Relaxed surfaces of H21Li21Pd16 (I4/mmm)

Miller indices refer to the conventional cell with roughly a = 2.9 Å, c = 131.8 Å. A slab's termination, or an adsorbate's site, needn't be the most stable one. Unless it was free, the lattice is the bulk crystal's, which may come from another functional.

A (101) slab (84 H, 84 Li and 64 Pd atoms), relaxed in r2SCAN with the first 98 atoms held:
232
Lattice="2.9265 0 0 -1.4632 65.7473 0 0 0 26.9166" pbc="T T F"
Li 1.463 27.742 11.23
H 1.463 29.776 11.275
Li 1.463 31.769 11.319
H 1.463 33.749 11.364
Li 1.463 35.716 11.407
H 1.463 37.691 11.451
Pd 1.463 39.399 11.489
H 1.463 41.111 11.527
Pd 1.463 42.885 11.567
H 1.463 44.635 11.606
Pd 1.463 46.387 11.645
H 1.463 48.144 11.684
Pd 1.463 49.885 11.723
H 1.463 51.63 11.762
Pd 1.463 53.378 11.801
H 1.463 55.125 11.839
Pd 1.463 56.875 11.878
H 1.463 58.625 11.917
Pd 1.463 60.372 11.956
H 1.463 62.119 11.995
Pd 1.463 63.868 12.034
Pd 0 1.618 12.112
H 1.463 65.617 12.073
H 0 3.367 12.151
Pd 0 5.114 12.19
H 0 6.861 12.229
Pd 0 8.612 12.268
H 0 10.361 12.307
Pd 0 12.108 12.345
H 0 13.857 12.384
Pd 0 15.602 12.423
H 0 17.343 12.462
Pd 0 19.1 12.501
H 0 20.852 12.54
Pd 0 22.602 12.579
H 0 24.376 12.619
Pd 0 26.088 12.657
H 0 27.796 12.695
Li 0 29.771 12.739
H 0 31.738 12.782
Li 0 33.718 12.826
H 0 35.71 12.871
Li 0 37.745 12.916
Li 0 41.131 12.992
Li 0 44.608 13.069
Li 0 48.1 13.147
Li 0 51.6 13.225
Li 0 55.094 13.302
Li 0 58.59 13.38
Li 0 62.089 13.458
Li 0 65.584 13.536
Li 1.463 3.332 13.614
Li 1.463 6.831 13.692
Li 1.463 10.327 13.769
Li 1.463 13.822 13.847
Li 1.463 17.322 13.925
Li 1.463 20.814 14.003
Li 1.463 24.29 14.08
Li 1.463 27.677 14.156
H 1.463 29.711 14.201
Li 1.463 31.704 14.245
H 1.463 33.683 14.289
Li 1.463 35.651 14.333
H 1.463 37.626 14.377
Pd 1.463 39.334 14.415
H 1.463 41.046 14.453
Pd 1.463 42.82 14.493
H 1.463 44.569 14.532
Pd 1.463 46.322 14.571
H 1.463 48.079 14.61
Pd 1.463 49.82 14.649
H 1.463 51.565 14.687
Pd 1.463 53.313 14.726
H 1.463 55.06 14.765
Pd 1.463 56.81 14.804
H 1.463 58.56 14.843
Pd 1.463 60.307 14.882
H 1.463 62.054 14.921
Pd 0 1.553 15.038
Pd 1.463 63.803 14.96
H 1.463 65.552 14.999
H 0 3.302 15.077
Pd 0 5.049 15.116
H 0 6.796 15.154
Pd 0 8.546 15.193
H 0 10.296 15.232
Pd 0 12.043 15.271
H 0 13.792 15.31
Pd 0 15.537 15.349
H 0 17.278 15.388
Pd 0 19.035 15.427
H 0 20.787 15.466
Pd 0 22.537 15.505
H 0 24.31 15.544
Pd 0 26.022 15.582
H 0 27.731 15.62
Li 0 29.706 15.664
H 0 31.673 15.708
Li 0 41.32 7.217
Li 0 44.738 7.354
Li 0 51.749 7.501
Li 0 65.71 7.811
Li 1.463 3.459 7.87
Li 1.463 6.951 7.968
Li 1.463 20.929 8.302
Li 1.463 24.384 8.287
Li 1.463 27.969 8.383
H 1.463 29.928 8.488
H 1.463 37.741 8.501
Pd 1.463 39.462 8.472
H 1.463 41.174 8.472
Li 1.463 31.862 8.613
H 1.463 33.812 8.582
Pd 1.463 42.96 8.637
H 1.463 44.735 8.627
Li 1.463 35.769 8.652
Pd 1.463 46.487 8.701
H 1.463 48.247 8.723
H 1.463 51.729 8.737
Pd 1.463 49.974 8.773
Pd 1.463 53.464 8.863
H 1.463 55.207 8.919
Pd 1.463 56.941 8.979
H 1.463 58.678 9.03
Pd 1.463 60.414 9.057
H 1.463 62.143 9.071
Pd 1.463 63.898 9.095
H 1.463 65.627 9.071
Pd 0 1.666 9.181
H 0 3.429 9.168
H 0 6.98 9.23
Pd 0 5.19 9.26
Pd 0 8.706 9.329
H 0 10.459 9.385
Pd 0 12.179 9.443
H 0 13.909 9.488
Pd 0 15.644 9.524
H 0 17.36 9.542
Pd 0 19.125 9.572
H 0 20.862 9.562
Pd 0 22.657 9.646
H 0 24.454 9.584
Pd 0 26.181 9.644
H 0 27.884 9.648
Li 0 29.876 9.755
Li 0 33.794 9.849
H 0 31.823 9.872
H 0 35.799 9.917
Li 0 37.846 9.885
Li 0 41.143 10.043
Li 0 44.713 10.147
Li 0 48.184 10.151
Li 0 51.673 10.293
Li 0 55.193 10.311
Li 0 58.65 10.383
Li 0 62.111 10.459
Li 0 65.603 10.61
Li 1.463 3.397 10.699
Li 1.463 6.94 10.768
Li 1.463 10.428 10.777
Li 1.463 13.883 10.849
Li 1.463 17.343 10.929
Li 1.463 20.841 11.078
Li 1.463 24.376 11.14
Li 0 33.642 15.69
H 0 35.664 15.773
Li 0 37.734 15.858
Li 0 41.075 16.023
Li 0 44.492 16.06
Li 0 48.025 16.077
Li 0 51.512 16.225
Li 0 54.981 16.231
Li 0 58.526 16.293
Li 0 62.068 16.385
Li 0 65.558 16.532
Li 1.463 3.269 16.609
Li 1.463 6.726 16.686
Li 1.463 10.217 16.694
Li 1.463 13.76 16.764
Li 1.463 17.302 16.851
Li 1.463 20.794 16.988
Li 1.463 24.239 17.11
Li 1.463 27.554 17.179
H 1.463 29.61 17.152
Li 1.463 31.624 17.219
H 1.463 33.604 17.18
Li 1.463 35.541 17.292
H 1.463 40.988 17.423
Pd 1.463 42.742 17.432
H 1.463 44.467 17.447
H 1.463 37.579 17.478
Pd 1.463 39.26 17.45
Pd 1.463 46.218 17.501
H 1.463 47.97 17.613
Pd 1.463 49.73 17.6
H 1.463 51.467 17.654
Pd 1.463 53.215 17.68
Pd 1.463 56.734 17.737
H 1.463 54.953 17.768
H 1.463 58.49 17.826
Pd 1.463 60.255 17.811
Pd 0 1.504 17.937
H 1.463 62.042 17.922
Pd 1.463 63.772 17.899
H 1.463 65.527 17.921
H 0 3.239 17.965
Pd 0 4.973 18.015
H 0 6.697 18.074
Pd 0 8.451 18.131
H 0 10.178 18.233
Pd 0 11.967 18.202
H 0 13.726 18.296
Pd 0 15.489 18.282
H 0 17.277 18.386
Pd 0 19.013 18.357
H 0 20.773 18.377
Pd 0 22.483 18.424
Li 0 29.631 18.413
Li 0 33.557 18.429
H 0 24.231 18.509
Pd 0 25.944 18.535
H 0 27.65 18.536
H 0 31.603 18.478
H 0 35.504 18.558
Li 0 37.435 18.672
Li 0 47.937 18.849
Li 0 54.972 19.032
Li 0 58.468 19.125
Li 0 61.958 19.18
Li 1.463 10.203 19.494
Li 1.463 13.699 19.594
Li 1.463 17.202 19.642
